Relaxed structures from a DFT study of these cases:
- HfCl4 adsorbed on a full inhibitor layer of iodoethane (bound by EtI → C2H4* + I* + ½ H2; 2.5 per nm²) on bare Ru(0001)
- the reaction HfCl4 → HfCl3* + Cl* at a full inhibitor layer of iodoethane (bound by EtI → C2H4* + I* + ½ H2; 2.5 per nm²) on bare Ru(0001)
- the reaction [I]* + HfCl4 → Cl* + [I]HfCl3 at a full inhibitor layer of iodoethane (bound by EtI → C2H4* + I* + ½ H2; 2.5 per nm²) on bare Ru(0001)
- HfCl4 adsorbed on a full inhibitor layer of iodoethane (bound by EtI → C2H4* + I* + ½ H2; 2.5 per nm²), less one molecule per cell, on bare Ru(0001)
- the reaction HfCl4 → HfCl3* + Cl* at a full inhibitor layer of iodoethane (bound by EtI → C2H4* + I* + ½ H2; 2.5 per nm²), less one molecule per cell, on bare Ru(0001)

They can include metastable forms and reference structures, such as a clean host or a free molecule. Learned potentials proposed many of the starting structures, and made any amorphous part.

A slab (C8Cl4H16HfI4Ru100), relaxed in r2SCAN+rVV10 with the first 50 atoms held:
133
Lattice="13.485 0 0 -6.7425 11.6784 0 0 0 27.5" pbc="T T F"
Ru 0 1.557 6
Ru 2.697 1.557 6
Ru 5.394 1.557 6
Ru 8.091 1.557 6
Ru 10.788 1.557 6
Ru -1.349 3.893 6
Ru 1.348 3.893 6
Ru 4.045 3.893 6
Ru 6.742 3.893 6
Ru 9.439 3.893 6
Ru -2.697 6.229 6
Ru 0 6.229 6
Ru 2.697 6.229 6
Ru 5.394 6.229 6
Ru 8.091 6.229 6
Ru -4.046 8.564 6
Ru -1.349 8.564 6
Ru 1.348 8.564 6
Ru 4.045 8.564 6
Ru 6.742 8.564 6
Ru -5.394 10.9 6
Ru -2.697 10.9 6
Ru 0 10.9 6
Ru 2.697 10.9 6
Ru 5.394 10.9 6
Ru 1.348 0.779 8.126
Ru 4.045 0.779 8.126
Ru 6.742 0.779 8.126
Ru 9.439 0.779 8.126
Ru 12.136 0.779 8.126
Ru 0 3.114 8.126
Ru 2.697 3.114 8.126
Ru 5.394 3.114 8.126
Ru 8.091 3.114 8.126
Ru 10.788 3.114 8.126
Ru -1.349 5.45 8.126
Ru 1.348 5.45 8.126
Ru 4.045 5.45 8.126
Ru 6.742 5.45 8.126
Ru 9.439 5.45 8.126
Ru -2.697 7.786 8.126
Ru 0 7.786 8.126
Ru 2.697 7.786 8.126
Ru 5.394 7.786 8.126
Ru 8.091 7.786 8.126
Ru -4.046 10.121 8.126
Ru -1.349 10.121 8.126
Ru 1.348 10.121 8.126
Ru 4.045 10.121 8.126
Ru 6.742 10.121 8.126
Ru 8.097 1.548 10.244
Ru -0.001 1.556 10.218
Ru 2.683 1.566 10.239
Ru 5.377 1.563 10.245
Ru -1.341 3.885 10.248
Ru 4.051 3.89 10.233
Ru 6.735 3.886 10.243
Ru 9.435 3.896 10.23
Ru 2.695 6.212 10.238
Ru 5.393 6.222 10.242
Ru 8.087 6.221 10.219
Ru 4.041 8.575 10.241
Ru -2.707 10.894 10.237
Ru 2.699 10.898 10.217
Ru 10.794 1.537 10.253
Ru 1.36 3.879 10.263
Ru -2.709 6.237 10.273
Ru -0.005 6.232 10.253
Ru -4.055 8.558 10.286
Ru -1.356 8.56 10.283
Ru 1.325 8.578 10.26
Ru 6.761 8.571 10.262
Ru -5.408 10.89 10.28
Ru 0.001 10.883 10.267
Ru 5.397 10.904 10.277
Ru 10.756 3.126 12.248
Ru 4.078 0.725 12.283
Ru 1.33 0.786 12.268
Ru 6.751 0.803 12.278
Ru 9.438 0.77 12.278
Ru 0 3.086 12.284
Ru 5.372 3.119 12.285
Ru 8.074 3.098 12.266
Ru -1.336 5.444 12.307
Ru 1.346 5.432 12.272
Ru 6.741 5.439 12.276
Ru 9.432 5.421 12.296
Ru 4.045 5.452 12.283
Ru 0.01 7.754 12.316
Ru 2.703 7.775 12.256
Ru 5.365 7.783 12.262
Ru 4.016 10.131 12.283
Ru -1.374 10.158 12.308
Ru 12.111 0.807 12.418
Ru 2.699 3.071 12.437
Ru 8.055 7.73 12.359
Ru -2.685 7.791 12.37
Ru 1.336 10.109 12.411
Ru 6.722 10.107 12.371
Ru -4.067 10.171 12.403
C -0.467 1.657 14.22
C 2.535 10.695 14.151
C -2.317 11.455 14.165
H -0.36 2.763 14.333
C 3.731 3.488 14.347
Cl 10.633 4.426 14.289
H -1.544 10.631 14.277
H 9.354 0.073 14.437
H 3.493 10.169 14.361
C 11.717 1.134 14.513
H 4.652 2.933 14.541
C 1.33 10.017 14.55
C -3.665 10.89 14.476
H 0.394 1.126 14.627
C 2.495 2.82 14.573
H 3.798 4.53 14.637
I 0.343 6.168 14.619
I 4.006 7.305 14.569
H 10.925 1.836 14.748
I 7.359 2.095 14.659
Hf -4.795 8.825 14.725
H 4.802 0.551 14.844
I 7.53 6.143 14.77
Cl -2.539 7.866 14.835
Cl 6.57 10.078 14.841
H -4.385 11.664 14.753
H 2.528 1.794 14.917
H 1.404 9.009 14.938
H 1.674 3.399 14.981
H 0.558 10.622 15.015
H 11.661 0.203 15.062
H -3.543 10.302 15.434
Cl -4.874 8.729 17.142

A slab (C8H16I4Ru100), relaxed in r2SCAN+rVV10 with the first 50 atoms held:
128
Lattice="13.485 0 0 -6.7425 11.6784 0 0 0 22.5" pbc="T T F"
Ru 0 1.557 6
Ru 2.697 1.557 6
Ru 5.394 1.557 6
Ru 8.091 1.557 6
Ru 10.788 1.557 6
Ru -1.349 3.893 6
Ru 1.348 3.893 6
Ru 4.045 3.893 6
Ru 6.742 3.893 6
Ru 9.439 3.893 6
Ru -2.697 6.229 6
Ru 0 6.229 6
Ru 2.697 6.229 6
Ru 5.394 6.229 6
Ru 8.091 6.229 6
Ru -4.046 8.564 6
Ru -1.349 8.564 6
Ru 1.348 8.564 6
Ru 4.045 8.564 6
Ru 6.742 8.564 6
Ru -5.394 10.9 6
Ru -2.697 10.9 6
Ru 0 10.9 6
Ru 2.697 10.9 6
Ru 5.394 10.9 6
Ru 1.348 0.779 8.126
Ru 4.045 0.779 8.126
Ru 6.742 0.779 8.126
Ru 9.439 0.779 8.126
Ru 12.136 0.779 8.126
Ru 0 3.114 8.126
Ru 2.697 3.114 8.126
Ru 5.394 3.114 8.126
Ru 8.091 3.114 8.126
Ru 10.788 3.114 8.126
Ru -1.349 5.45 8.126
Ru 1.348 5.45 8.126
Ru 4.045 5.45 8.126
Ru 6.742 5.45 8.126
Ru 9.439 5.45 8.126
Ru -2.697 7.786 8.126
Ru 0 7.786 8.126
Ru 2.697 7.786 8.126
Ru 5.394 7.786 8.126
Ru 8.091 7.786 8.126
Ru -4.046 10.121 8.126
Ru -1.349 10.121 8.126
Ru 1.348 10.121 8.126
Ru 4.045 10.121 8.126
Ru 6.742 10.121 8.126
Ru -0.001 1.562 10.215
Ru 4.05 3.886 10.237
Ru 9.447 3.894 10.243
Ru -0.002 6.228 10.249
Ru 8.086 6.221 10.238
Ru -4.047 8.561 10.241
Ru 6.748 8.575 10.243
Ru -5.405 10.902 10.246
Ru -2.704 10.898 10.249
Ru 2.699 10.9 10.212
Ru 10.791 1.545 10.256
Ru 2.688 1.563 10.253
Ru 5.373 1.557 10.257
Ru 8.095 1.553 10.251
Ru -1.352 3.878 10.254
Ru 1.356 3.886 10.274
Ru 6.74 3.896 10.261
Ru -2.703 6.224 10.252
Ru 2.69 6.207 10.258
Ru 5.397 6.222 10.254
Ru -1.348 8.56 10.258
Ru 1.334 8.577 10.266
Ru 4.04 8.57 10.252
Ru 0.006 10.886 10.27
Ru 5.393 10.902 10.26
Ru 4.059 0.702 12.321
Ru 1.321 0.764 12.277
Ru 6.752 0.799 12.289
Ru 9.444 0.775 12.283
Ru -0.019 3.083 12.292
Ru 5.369 3.111 12.295
Ru 8.099 3.095 12.29
Ru 10.762 3.121 12.271
Ru -1.365 5.436 12.309
Ru 1.323 5.438 12.307
Ru 4.049 5.446 12.291
Ru 9.448 5.436 12.308
Ru 6.758 5.455 12.307
Ru -2.702 7.79 12.27
Ru -0.013 7.766 12.313
Ru 2.706 7.767 12.276
Ru 5.382 7.803 12.286
Ru 8.083 7.805 12.307
Ru -4.084 10.115 12.334
Ru -1.377 10.136 12.318
Ru 4.051 10.122 12.294
Ru 6.738 10.105 12.284
Ru 12.126 0.778 12.426
Ru 1.339 10.105 12.411
Ru 2.704 3.063 12.458
C 2.581 10.677 14.125
C -0.339 1.555 14.192
C -2.396 11.2 14.178
H -0.251 2.656 14.348
H 3.546 10.149 14.326
H -1.524 10.494 14.31
H 9.404 0.054 14.423
C 3.755 3.4 14.372
C -3.681 10.506 14.404
H 0.557 1.032 14.538
C 11.873 0.984 14.538
H 4.684 2.847 14.539
C 1.384 9.991 14.543
C 2.529 2.709 14.581
I -0.07 6.171 14.578
I 8.165 6.265 14.551
I 4.073 7.199 14.58
I 7.368 2.06 14.677
H 3.816 4.431 14.694
H 4.616 0.386 14.798
H 2.568 1.665 14.871
H 11.084 1.665 14.851
H 1.474 8.981 14.926
H -3.614 9.527 14.884
H -4.456 11.109 14.88
H 1.708 3.268 15.017
H 0.619 10.59 15.027
H 11.869 0.031 15.057

A slab (C8ClH16I3Ru100), relaxed in r2SCAN+rVV10 with the first 50 atoms held:
128
Lattice="13.485 0 0 -6.7425 11.6784 0 0 0 27.5" pbc="T T F"
Ru 0 1.557 6
Ru 2.697 1.557 6
Ru 5.394 1.557 6
Ru 8.091 1.557 6
Ru 10.788 1.557 6
Ru -1.349 3.893 6
Ru 1.348 3.893 6
Ru 4.045 3.893 6
Ru 6.742 3.893 6
Ru 9.439 3.893 6
Ru -2.697 6.229 6
Ru 0 6.229 6
Ru 2.697 6.229 6
Ru 5.394 6.229 6
Ru 8.091 6.229 6
Ru -4.046 8.564 6
Ru -1.349 8.564 6
Ru 1.348 8.564 6
Ru 4.045 8.564 6
Ru 6.742 8.564 6
Ru -5.394 10.9 6
Ru -2.697 10.9 6
Ru 0 10.9 6
Ru 2.697 10.9 6
Ru 5.394 10.9 6
Ru 1.348 0.779 8.126
Ru 4.045 0.779 8.126
Ru 6.742 0.779 8.126
Ru 9.439 0.779 8.126
Ru 12.136 0.779 8.126
Ru 0 3.114 8.126
Ru 2.697 3.114 8.126
Ru 5.394 3.114 8.126
Ru 8.091 3.114 8.126
Ru 10.788 3.114 8.126
Ru -1.349 5.45 8.126
Ru 1.348 5.45 8.126
Ru 4.045 5.45 8.126
Ru 6.742 5.45 8.126
Ru 9.439 5.45 8.126
Ru -2.697 7.786 8.126
Ru 0 7.786 8.126
Ru 2.697 7.786 8.126
Ru 5.394 7.786 8.126
Ru 8.091 7.786 8.126
Ru -4.046 10.121 8.126
Ru -1.349 10.121 8.126
Ru 1.348 10.121 8.126
Ru 4.045 10.121 8.126
Ru 6.742 10.121 8.126
Ru 2.697 1.551 10.24
Ru 1.346 3.892 10.25
Ru 4.038 3.889 10.249
Ru -0.006 6.233 10.236
Ru 8.093 6.227 10.249
Ru 4.032 8.569 10.245
Ru -2.687 10.901 10.215
Ru 2.697 10.896 10.226
Ru 5.397 10.89 10.219
Ru 8.097 1.544 10.252
Ru -0.017 1.553 10.251
Ru 5.38 1.569 10.258
Ru 10.794 1.559 10.27
Ru -1.365 3.887 10.258
Ru 6.737 3.897 10.257
Ru 9.45 3.886 10.261
Ru -2.699 6.224 10.257
Ru 2.695 6.214 10.257
Ru 5.395 6.218 10.256
Ru -4.051 8.575 10.259
Ru -1.354 8.572 10.255
Ru 1.337 8.58 10.269
Ru 6.752 8.57 10.255
Ru -5.393 10.891 10.268
Ru 0.009 10.882 10.266
Ru 1.34 0.807 12.283
Ru 4.037 0.752 12.291
Ru 6.737 0.79 12.279
Ru 9.439 0.772 12.282
Ru -0.013 3.097 12.293
Ru 5.385 3.108 12.299
Ru 8.105 3.084 12.298
Ru 10.79 3.11 12.299
Ru 4.044 5.448 12.298
Ru 9.453 5.435 12.315
Ru -1.346 5.453 12.316
Ru 1.311 5.47 12.286
Ru 6.764 5.46 12.305
Ru -2.698 7.787 12.27
Ru -0.022 7.759 12.299
Ru 2.712 7.791 12.28
Ru 5.378 7.784 12.281
Ru 8.09 7.789 12.303
Ru -1.373 10.116 12.289
Ru 4.052 10.141 12.272
Ru 6.736 10.138 12.295
Ru 12.116 0.775 12.433
Ru 2.682 3.112 12.393
Ru -4.057 10.115 12.43
Ru 1.305 10.113 12.47
C 1.46 2.452 14.095
C -2.901 10.858 14.124
C 5.461 11.053 14.121
H 3.905 0.274 14.35
H 0.484 2.942 14.339
Cl 0.005 6.169 14.289
H 1.42 1.374 14.378
H -1.959 10.354 14.403
H 4.634 10.364 14.358
H 6.425 10.549 14.371
C 2.641 3.182 14.515
C 2.047 10.586 14.479
C 12.038 0.744 14.564
I 6.735 2.294 14.566
I 8.159 6.243 14.564
I 4.027 7.042 14.56
C 0.743 10.029 14.571
C -4.109 10.183 14.555
H 2.178 11.647 14.702
H 2.87 9.96 14.802
H -0.067 10.693 14.848
H 2.491 4.174 14.928
H 0.638 9.009 14.929
H 11.077 1.012 14.992
H 3.447 2.627 14.985
H -4 9.212 15.026
H -4.901 10.789 14.987
H -0.613 1.229 15.058

A slab (C6Cl4H12HfI3Ru100), relaxed in r2SCAN+rVV10 with the first 50 atoms held:
126
Lattice="13.485 0 0 -6.7425 11.6784 0 0 0 22.5" pbc="T T F"
Ru 0 1.557 6
Ru 2.697 1.557 6
Ru 5.394 1.557 6
Ru 8.091 1.557 6
Ru 10.788 1.557 6
Ru -1.349 3.893 6
Ru 1.348 3.893 6
Ru 4.045 3.893 6
Ru 6.742 3.893 6
Ru 9.439 3.893 6
Ru -2.697 6.229 6
Ru 0 6.229 6
Ru 2.697 6.229 6
Ru 5.394 6.229 6
Ru 8.091 6.229 6
Ru -4.046 8.564 6
Ru -1.349 8.564 6
Ru 1.348 8.564 6
Ru 4.045 8.564 6
Ru 6.742 8.564 6
Ru -5.394 10.9 6
Ru -2.697 10.9 6
Ru 0 10.9 6
Ru 2.697 10.9 6
Ru 5.394 10.9 6
Ru 1.348 0.779 8.126
Ru 4.045 0.779 8.126
Ru 6.742 0.779 8.126
Ru 9.439 0.779 8.126
Ru 12.136 0.779 8.126
Ru 0 3.114 8.126
Ru 2.697 3.114 8.126
Ru 5.394 3.114 8.126
Ru 8.091 3.114 8.126
Ru 10.788 3.114 8.126
Ru -1.349 5.45 8.126
Ru 1.348 5.45 8.126
Ru 4.045 5.45 8.126
Ru 6.742 5.45 8.126
Ru 9.439 5.45 8.126
Ru -2.697 7.786 8.126
Ru 0 7.786 8.126
Ru 2.697 7.786 8.126
Ru 5.394 7.786 8.126
Ru 8.091 7.786 8.126
Ru -4.046 10.121 8.126
Ru -1.349 10.121 8.126
Ru 1.348 10.121 8.126
Ru 4.045 10.121 8.126
Ru 6.742 10.121 8.126
Ru 10.778 1.562 10.212
Ru 1.342 3.893 10.212
Ru -2.698 6.221 10.248
Ru 2.696 6.205 10.235
Ru 8.096 6.223 10.249
Ru 1.346 8.571 10.223
Ru 4.049 8.556 10.227
Ru 6.748 8.566 10.25
Ru -2.679 10.897 10.217
Ru -0.002 1.548 10.258
Ru 8.097 1.544 10.255
Ru 2.705 1.565 10.263
Ru 5.396 1.554 10.257
Ru -1.36 3.873 10.256
Ru 4.04 3.886 10.274
Ru 6.737 3.895 10.253
Ru 9.451 3.89 10.262
Ru 0.015 6.225 10.257
Ru 5.387 6.229 10.274
Ru -4.05 8.579 10.258
Ru -1.351 8.577 10.258
Ru -5.388 10.888 10.267
Ru 0.011 10.884 10.271
Ru 2.699 10.896 10.278
Ru 5.405 10.909 10.262
Ru 1.343 0.762 12.277
Ru 4.039 0.756 12.292
Ru 6.765 0.774 12.292
Ru 9.47 0.775 12.3
Ru 0.021 3.118 12.296
Ru 5.401 3.087 12.295
Ru 8.082 3.1 12.287
Ru 10.811 3.107 12.314
Ru -1.35 5.446 12.29
Ru 1.368 5.429 12.303
Ru 9.441 5.432 12.308
Ru 6.766 5.461 12.296
Ru -2.682 7.771 12.277
Ru 0.008 7.774 12.297
Ru 2.656 7.752 12.256
Ru 5.385 7.807 12.305
Ru 8.097 7.775 12.294
Ru -1.353 10.12 12.315
Ru 4.051 10.098 12.283
Ru 6.768 10.124 12.289
Ru 12.165 0.772 12.402
Ru 2.691 3.084 12.404
Ru 4.064 5.464 12.359
Ru -4.049 10.127 12.417
Ru 1.379 10.098 12.356
C 10.915 1.509 14.044
C 1.421 3.722 14.084
C -2.819 10.842 14.081
H 4.005 0.256 14.322
H 9.948 1.001 14.311
H 10.836 2.607 14.297
H 0.369 3.337 14.252
H -1.853 10.339 14.353
C 12.107 0.846 14.539
C 2.466 2.812 14.509
H 1.477 4.763 14.461
I -1.373 7.012 14.523
C -4.028 10.19 14.548
I 6.754 2.283 14.562
I 8.095 6.237 14.559
Hf 3.075 7.84 14.703
Cl 5.297 8.94 14.668
H 2.142 1.824 14.835
Cl 4.294 5.646 14.834
Cl 1.863 10.048 14.873
H -0.62 1.466 15.009
H -3.932 9.211 15.005
H -4.797 10.814 14.993
H 5.235 11.556 15.009
H 3.304 3.21 15.071
Cl 1.642 6.948 16.388

A slab (C6Cl4H12HfI3Ru100), relaxed in r2SCAN+rVV10 with the first 50 atoms held:
126
Lattice="13.485 0 0 -6.7425 11.6784 0 0 0 22.5" pbc="T T F"
Ru 0 1.557 6
Ru 2.697 1.557 6
Ru 5.394 1.557 6
Ru 8.091 1.557 6
Ru 10.788 1.557 6
Ru -1.349 3.893 6
Ru 1.348 3.893 6
Ru 4.045 3.893 6
Ru 6.742 3.893 6
Ru 9.439 3.893 6
Ru -2.697 6.229 6
Ru 0 6.229 6
Ru 2.697 6.229 6
Ru 5.394 6.229 6
Ru 8.091 6.229 6
Ru -4.046 8.564 6
Ru -1.349 8.564 6
Ru 1.348 8.564 6
Ru 4.045 8.564 6
Ru 6.742 8.564 6
Ru -5.394 10.9 6
Ru -2.697 10.9 6
Ru 0 10.9 6
Ru 2.697 10.9 6
Ru 5.394 10.9 6
Ru 1.348 0.779 8.126
Ru 4.045 0.779 8.126
Ru 6.742 0.779 8.126
Ru 9.439 0.779 8.126
Ru 12.136 0.779 8.126
Ru 0 3.114 8.126
Ru 2.697 3.114 8.126
Ru 5.394 3.114 8.126
Ru 8.091 3.114 8.126
Ru 10.788 3.114 8.126
Ru -1.349 5.45 8.126
Ru 1.348 5.45 8.126
Ru 4.045 5.45 8.126
Ru 6.742 5.45 8.126
Ru 9.439 5.45 8.126
Ru -2.697 7.786 8.126
Ru 0 7.786 8.126
Ru 2.697 7.786 8.126
Ru 5.394 7.786 8.126
Ru 8.091 7.786 8.126
Ru -4.046 10.121 8.126
Ru -1.349 10.121 8.126
Ru 1.348 10.121 8.126
Ru 4.045 10.121 8.126
Ru 6.742 10.121 8.126
Ru 8.095 1.546 10.25
Ru 10.782 1.563 10.209
Ru -1.358 3.874 10.25
Ru 1.345 3.895 10.217
Ru 6.737 3.898 10.25
Ru -2.692 6.222 10.245
Ru 2.703 6.208 10.247
Ru 8.098 6.221 10.244
Ru 1.347 8.573 10.206
Ru 4.057 8.559 10.239
Ru -2.679 10.898 10.218
Ru 0 1.547 10.257
Ru 2.707 1.566 10.26
Ru 5.394 1.555 10.255
Ru 4.042 3.887 10.27
Ru 9.454 3.886 10.257
Ru 0.019 6.222 10.253
Ru 5.386 6.232 10.282
Ru -4.047 8.577 10.26
Ru -1.352 8.577 10.255
Ru 6.752 8.567 10.252
Ru -5.392 10.888 10.272
Ru 0.005 10.882 10.269
Ru 2.695 10.899 10.257
Ru 5.401 10.902 10.28
Ru 1.348 0.762 12.276
Ru 4.041 0.754 12.291
Ru 6.765 0.772 12.286
Ru 9.471 0.791 12.279
Ru 0.018 3.122 12.291
Ru 5.404 3.084 12.294
Ru 8.084 3.097 12.283
Ru 10.816 3.106 12.307
Ru -1.341 5.447 12.286
Ru 1.372 5.43 12.305
Ru 9.455 5.422 12.297
Ru 6.771 5.463 12.297
Ru 2.659 7.749 12.251
Ru -2.673 7.769 12.28
Ru 0.021 7.778 12.292
Ru 5.418 7.816 12.336
Ru 8.11 7.763 12.295
Ru -1.351 10.117 12.315
Ru 1.37 10.106 12.32
Ru 3.998 10.119 12.306
Ru 6.762 10.115 12.301
Ru 12.165 0.772 12.401
Ru 2.687 3.081 12.403
Ru 4.069 5.447 12.377
Ru -4.05 10.123 12.413
C 10.987 1.526 14.097
C 1.412 3.658 14.113
C -2.832 10.822 14.101
H 0.345 3.309 14.252
H 3.993 0.229 14.351
H 10.01 1.068 14.362
H 10.962 2.616 14.354
H -1.871 10.315 14.369
C 12.16 0.794 14.537
C 2.411 2.675 14.482
H 1.506 4.671 14.537
I -1.327 7.008 14.523
C -4.045 10.161 14.545
I 6.766 2.265 14.559
I 8.179 6.151 14.552
Cl 2.673 10.16 14.611
Hf 3.372 7.69 14.663
H 2.036 1.685 14.75
Cl 5.66 8.581 14.786
Cl 4.29 5.414 14.869
H -0.52 1.361 14.996
H -3.953 9.177 14.99
H -4.823 10.777 14.988
H 5.256 11.497 14.984
H 3.266 2.99 15.07
Cl 1.795 7.269 16.381

A slab (C6Cl4H12HfI3Ru100), relaxed in r2SCAN+rVV10 with the first 50 atoms held:
126
Lattice="13.485 0 0 -6.7425 11.6784 0 0 0 22.5" pbc="T T F"
Ru 0 1.557 6
Ru 2.697 1.557 6
Ru 5.394 1.557 6
Ru 8.091 1.557 6
Ru 10.788 1.557 6
Ru -1.349 3.893 6
Ru 1.348 3.893 6
Ru 4.045 3.893 6
Ru 6.742 3.893 6
Ru 9.439 3.893 6
Ru -2.697 6.229 6
Ru 0 6.229 6
Ru 2.697 6.229 6
Ru 5.394 6.229 6
Ru 8.091 6.229 6
Ru -4.046 8.564 6
Ru -1.349 8.564 6
Ru 1.348 8.564 6
Ru 4.045 8.564 6
Ru 6.742 8.564 6
Ru -5.394 10.9 6
Ru -2.697 10.9 6
Ru 0 10.9 6
Ru 2.697 10.9 6
Ru 5.394 10.9 6
Ru 1.348 0.779 8.126
Ru 4.045 0.779 8.126
Ru 6.742 0.779 8.126
Ru 9.439 0.779 8.126
Ru 12.136 0.779 8.126
Ru 0 3.114 8.126
Ru 2.697 3.114 8.126
Ru 5.394 3.114 8.126
Ru 8.091 3.114 8.126
Ru 10.788 3.114 8.126
Ru -1.349 5.45 8.126
Ru 1.348 5.45 8.126
Ru 4.045 5.45 8.126
Ru 6.742 5.45 8.126
Ru 9.439 5.45 8.126
Ru -2.697 7.786 8.126
Ru 0 7.786 8.126
Ru 2.697 7.786 8.126
Ru 5.394 7.786 8.126
Ru 8.091 7.786 8.126
Ru -4.046 10.121 8.126
Ru -1.349 10.121 8.126
Ru 1.348 10.121 8.126
Ru 4.045 10.121 8.126
Ru 6.742 10.121 8.126
Ru 5.389 1.554 10.245
Ru 1.338 3.897 10.209
Ru 4.024 3.884 10.24
Ru 6.739 3.897 10.247
Ru 0.003 6.23 10.247
Ru 2.689 6.225 10.241
Ru 5.401 6.224 10.24
Ru 8.097 6.233 10.248
Ru 1.366 8.563 10.222
Ru -5.381 10.881 10.249
Ru -2.689 10.908 10.215
Ru 0.013 10.906 10.232
Ru 8.099 1.542 10.276
Ru 10.795 1.544 10.261
Ru -0.001 1.559 10.258
Ru 2.713 1.565 10.251
Ru -1.359 3.873 10.251
Ru 9.448 3.881 10.265
Ru -2.697 6.222 10.253
Ru -4.047 8.576 10.266
Ru -1.339 8.572 10.256
Ru 4.04 8.572 10.271
Ru 6.742 8.57 10.268
Ru 2.713 10.91 10.287
Ru 5.389 10.897 10.258
Ru 1.366 0.756 12.277
Ru 4.039 0.759 12.292
Ru 6.749 0.778 12.327
Ru 0.011 3.139 12.289
Ru 5.374 3.111 12.26
Ru 8.067 3.113 12.29
Ru 10.822 3.124 12.289
Ru -1.357 5.442 12.297
Ru 1.352 5.444 12.284
Ru 9.437 5.433 12.313
Ru 4.056 5.462 12.258
Ru 6.765 5.458 12.288
Ru -2.667 7.769 12.281
Ru 0.023 7.79 12.299
Ru 2.703 7.768 12.308
Ru 5.374 7.769 12.286
Ru 8.087 7.788 12.31
Ru -1.333 10.135 12.302
Ru 1.31 10.092 12.29
Ru 6.765 10.123 12.297
Ru 9.461 0.843 12.401
Ru 12.205 0.808 12.418
Ru 2.704 3.111 12.404
Ru -4.022 10.1 12.422
Ru 4.069 10.106 12.391
C 0.077 0.174 14.052
C 1.505 3.924 14.059
C -2.754 10.782 14.083
H 1.128 0.593 14.2
H 1.478 5.031 14.278
Cl 4.016 6.805 14.257
H -1.746 10.335 14.311
H 4.002 0.178 14.379
H 0.531 3.484 14.363
H 6.796 10.798 14.399
C 12.516 1.034 14.534
C 2.701 3.252 14.528
I -1.293 6.971 14.546
C -3.887 10.008 14.546
I 6.389 2.356 14.568
I 8.053 6.221 14.56
Hf 1.979 10.74 14.618
Cl 9.484 1.324 14.905
H -0.706 2.028 14.877
H 3.498 3.87 14.926
H -3.684 9.019 14.941
H 2.576 2.305 15.045
Cl 4.183 9.865 14.955
H 11.735 0.575 15.117
H -4.674 10.532 15.078
Cl 0.426 10.137 16.286

A slab (C6Cl4H12HfI3Ru100), relaxed in r2SCAN+rVV10 with the first 50 atoms held:
126
Lattice="13.485 0 0 -6.7425 11.6784 0 0 0 22.5" pbc="T T F"
Ru 0 1.557 6
Ru 2.697 1.557 6
Ru 5.394 1.557 6
Ru 8.091 1.557 6
Ru 10.788 1.557 6
Ru -1.349 3.893 6
Ru 1.348 3.893 6
Ru 4.045 3.893 6
Ru 6.742 3.893 6
Ru 9.439 3.893 6
Ru -2.697 6.229 6
Ru 0 6.229 6
Ru 2.697 6.229 6
Ru 5.394 6.229 6
Ru 8.091 6.229 6
Ru -4.046 8.564 6
Ru -1.349 8.564 6
Ru 1.348 8.564 6
Ru 4.045 8.564 6
Ru 6.742 8.564 6
Ru -5.394 10.9 6
Ru -2.697 10.9 6
Ru 0 10.9 6
Ru 2.697 10.9 6
Ru 5.394 10.9 6
Ru 1.348 0.779 8.126
Ru 4.045 0.779 8.126
Ru 6.742 0.779 8.126
Ru 9.439 0.779 8.126
Ru 12.136 0.779 8.126
Ru 0 3.114 8.126
Ru 2.697 3.114 8.126
Ru 5.394 3.114 8.126
Ru 8.091 3.114 8.126
Ru 10.788 3.114 8.126
Ru -1.349 5.45 8.126
Ru 1.348 5.45 8.126
Ru 4.045 5.45 8.126
Ru 6.742 5.45 8.126
Ru 9.439 5.45 8.126
Ru -2.697 7.786 8.126
Ru 0 7.786 8.126
Ru 2.697 7.786 8.126
Ru 5.394 7.786 8.126
Ru 8.091 7.786 8.126
Ru -4.046 10.121 8.126
Ru -1.349 10.121 8.126
Ru 1.348 10.121 8.126
Ru 4.045 10.121 8.126
Ru 6.742 10.121 8.126
Ru -0.002 1.556 10.25
Ru 8.091 1.552 10.207
Ru 10.804 1.552 10.23
Ru 1.335 3.892 10.21
Ru 4.027 3.877 10.246
Ru 6.734 3.895 10.247
Ru 2.685 6.226 10.246
Ru 5.404 6.217 10.242
Ru 8.099 6.227 10.25
Ru -2.685 10.901 10.216
Ru 2.706 1.561 10.256
Ru 5.383 1.554 10.25
Ru -1.355 3.87 10.254
Ru 9.455 3.884 10.262
Ru -2.699 6.22 10.255
Ru 0.003 6.234 10.252
Ru -4.048 8.578 10.269
Ru -1.342 8.572 10.259
Ru 1.361 8.576 10.275
Ru 4.043 8.559 10.251
Ru 6.742 8.572 10.271
Ru -5.383 10.887 10.259
Ru 0.025 10.89 10.266
Ru 2.712 10.893 10.265
Ru 5.392 10.908 10.268
Ru 1.339 0.766 12.289
Ru 4.027 0.762 12.288
Ru 6.762 0.793 12.283
Ru 9.459 0.825 12.263
Ru -0.004 3.132 12.294
Ru 5.384 3.1 12.278
Ru 8.099 3.084 12.295
Ru 10.801 3.109 12.306
Ru -1.357 5.439 12.299
Ru 1.347 5.425 12.282
Ru 6.769 5.449 12.291
Ru 9.439 5.425 12.317
Ru 4.055 5.454 12.258
Ru 2.715 7.747 12.3
Ru 5.377 7.748 12.278
Ru -2.672 7.768 12.285
Ru 0.012 7.774 12.294
Ru 8.086 7.785 12.309
Ru -1.349 10.131 12.296
Ru 6.772 10.129 12.292
Ru 2.703 3.102 12.408
Ru -4.026 10.11 12.433
Ru 1.346 10.134 12.371
Ru 4.095 10.08 12.354
Ru 12.139 0.788 12.559
C 0.061 0.26 14.124
C 1.515 3.893 14.078
C -2.751 10.807 14.077
H 1.068 0.756 14.274
H 1.471 4.997 14.292
Cl 3.963 6.759 14.27
H -1.742 10.353 14.294
H 4.017 0.207 14.367
H 0.549 3.434 14.383
I 6.61 2.371 14.542
C 2.725 3.237 14.533
H 6.865 10.893 14.467
Hf 9.989 0.16 14.632
I 8.053 6.236 14.56
I -1.289 6.98 14.558
C -3.884 10.041 14.556
C 12.416 1.011 14.677
Cl 4.495 9.754 14.823
H 3.518 3.864 14.924
Cl 1.248 10.369 14.884
H -0.904 2.038 14.987
H 2.622 2.287 15.049
H -3.684 9.055 14.958
H -4.664 10.577 15.087
H 11.96 0.475 15.535
Cl 9.658 1.766 16.348
